Relaxed structures from a DFT study of the aqueous oxidation of the Ge-Te bond of GeH2(OH)-TeGeH3 (a cluster model of GeTe) by Br2; 3 further explicit waters, multistep oxidation

They can include metastable forms and fragments. Learned potentials proposed many of the starting structures.

The reactants' complex (2 Br, 2 Ge, 12 H, 4 O and 1 Te atoms, singlet), relaxed in B3LYP-D4 in a continuum of water:
21
pbc="F F F"
O -1.329 -0.158 -1.374
Ge -0.639 -1.821 -1.319
Te 1.912 -1.911 -1.185
Ge 2.049 -0.618 1.076
Br -2.33 -2.665 1.643
Br -3.668 -3.012 3.668
O 0.426 3.098 -0.061
O -1.293 1.207 0.953
O 0.639 1.567 -2.345
H -1.319 0.296 -0.484
H -1.211 -2.569 -2.528
H -1.189 -2.449 0.048
H 3.328 -1.126 1.759
H 2.132 0.89 0.804
H 0.797 -0.968 1.896
H 0.593 2.599 -0.9
H 1.27 3.072 0.414
H -0.658 1.921 0.693
H -0.832 0.696 1.636
H -0.101 0.961 -2.104
H 1.422 0.993 -2.289

The products' complex (2 Br, 2 Ge, 12 H, 4 O and 1 Te atoms, singlet), relaxed in B3LYP-D4 in a continuum of water:
21
pbc="F F F"
O 1.656 -0.498 1.056
Ge 1.897 -1.843 -0.135
Te 1.248 2.327 -1.148
Ge -1.271 2.275 -0.482
Br 1.592 4.069 0.996
Br 0.729 0.545 -3.332
O -0.762 -0.679 2.227
O -1.768 -1.551 0.122
O 0.38 -1.898 -1.159
H 1.654 0.366 0.587
H 1.887 -3.125 0.686
H 3.065 -1.52 -1.063
H -1.883 3.655 -0.785
H -1.357 1.98 1.023
H -1.956 1.179 -1.312
H -1.088 0.21 2.443
H 0.168 -0.548 1.891
H -2.288 -0.853 -0.317
H -1.413 -1.153 1.045
H -0.91 -1.705 -0.456
H 0.42 -1.233 -1.887

An intermediate (2 Br, 2 Ge, 12 H, 4 O and 1 Te atoms, singlet), relaxed in B3LYP-D4 in a continuum of water:
21
pbc="F F F"
O 1.243 0.627 1.453
Ge 1.418 -1.083 0.932
Te -0.557 -1.688 -0.77
Ge 0.857 -1.414 -3.007
Br 0.468 -4.176 -0.528
Br 1.383 2.551 -1.135
O -2.721 1.185 0.954
O -1.175 0.55 -1.061
O -0.941 1.188 2.988
H 1.355 1.268 0.704
H 2.708 -1.305 0.14
H 1.145 -1.934 2.169
H 0.427 -2.633 -3.826
H 0.404 -0.075 -3.589
H 2.316 -1.455 -2.55
H -0.114 1.026 2.469
H -1.763 0.836 -0.288
H -3.126 2.06 0.859
H -0.403 1.177 -1.092
H -0.802 2.039 3.431
H -2.121 1.253 1.745

An intermediate (2 Br, 2 Ge, 12 H, 4 O and 1 Te atoms, singlet), relaxed in B3LYP-D4 in a continuum of water:
21
pbc="F F F"
O 1.585 0.187 -1.719
Ge 0.244 -0.427 -2.722
Te -1.969 0.971 -2.132
Ge -0.664 2.991 -0.999
Br -2.328 -0.253 0.137
Br -2.369 -1.634 2.889
O -0.026 -3.235 0.982
O 1.624 -0.954 0.733
O 0.302 0.4 2.684
H 1.589 -0.207 -0.806
H 0.556 -0.069 -4.174
H -0.132 -1.869 -2.37
H -1.786 3.931 -0.554
H 0.218 3.558 -2.114
H 0.104 2.351 0.159
H -0.74 -2.851 1.529
H 0.593 -2.484 0.852
H 1.188 -0.418 1.447
H 2.53 -1.109 1.042
H -0.001 1.253 2.335
H -0.518 -0.13 2.801

An intermediate (2 Br, 2 Ge, 12 H, 4 O and 1 Te atoms, singlet), relaxed in B3LYP-D4 in a continuum of water:
21
pbc="F F F"
O -1.058 1.292 0.567
Ge -1.105 -0.211 1.513
Te -1.904 -2.01 -0.633
Ge -2.376 -0.15 -2.43
Br 0.551 -2.382 -1.364
Br 3.786 -2.446 -1.875
O 2.96 -0.196 0.401
O -0.391 0.854 3.353
O 1.228 1.524 -0.844
H -0.217 1.373 0.038
H 0.186 -1.008 1.663
H -2.417 -0.389 2.259
H -1.09 0.67 -2.55
H -2.725 -0.89 -3.727
H -3.56 0.648 -1.871
H 3.22 -0.888 -0.254
H 2.399 -0.663 1.039
H 0.517 1.197 3.269
H -0.932 1.623 3.602
H 1.055 1.159 -1.726
H 1.874 0.895 -0.43

An intermediate (2 Br, 2 Ge, 12 H, 4 O and 1 Te atoms, singlet), relaxed in B3LYP-D4 in a continuum of water:
21
pbc="F F F"
O -1.355 -1.567 -0.717
Ge 0.388 -1.098 -0.549
Te -0.26 1.63 -1.583
Ge 2.059 2.562 -0.779
Br 0.792 1.188 -3.995
Br -0.405 -2.441 3.294
O -2.302 -0.25 1.552
O 0.757 -2.89 0.393
O -0.99 1.963 0.778
H -1.784 -0.778 2.199
H 1.276 -1.394 -1.747
H 0.773 -0.388 0.738
H 3.027 1.37 -0.797
H 1.831 3.115 0.632
H 2.457 3.644 -1.79
H -1.492 1.155 1.095
H -1.63 2.693 0.792
H 0.394 -2.875 1.334
H 0.389 -3.683 -0.039
H -2.179 -0.753 0.716
H -1.748 -1.204 -1.527

A reactant or product on its own (1 Br, 1 Ge, 3 H and 1 Te atoms, singlet), relaxed in B3LYP-D4 in a continuum of water:
6
pbc="F F F"
Ge 0.679 -0.102 0.399
Te -1.714 0.937 0.336
Br -2.242 -0.017 -2.014
H 1.241 0.33 1.763
H 0.546 -1.628 0.286
H 1.489 0.479 -0.769
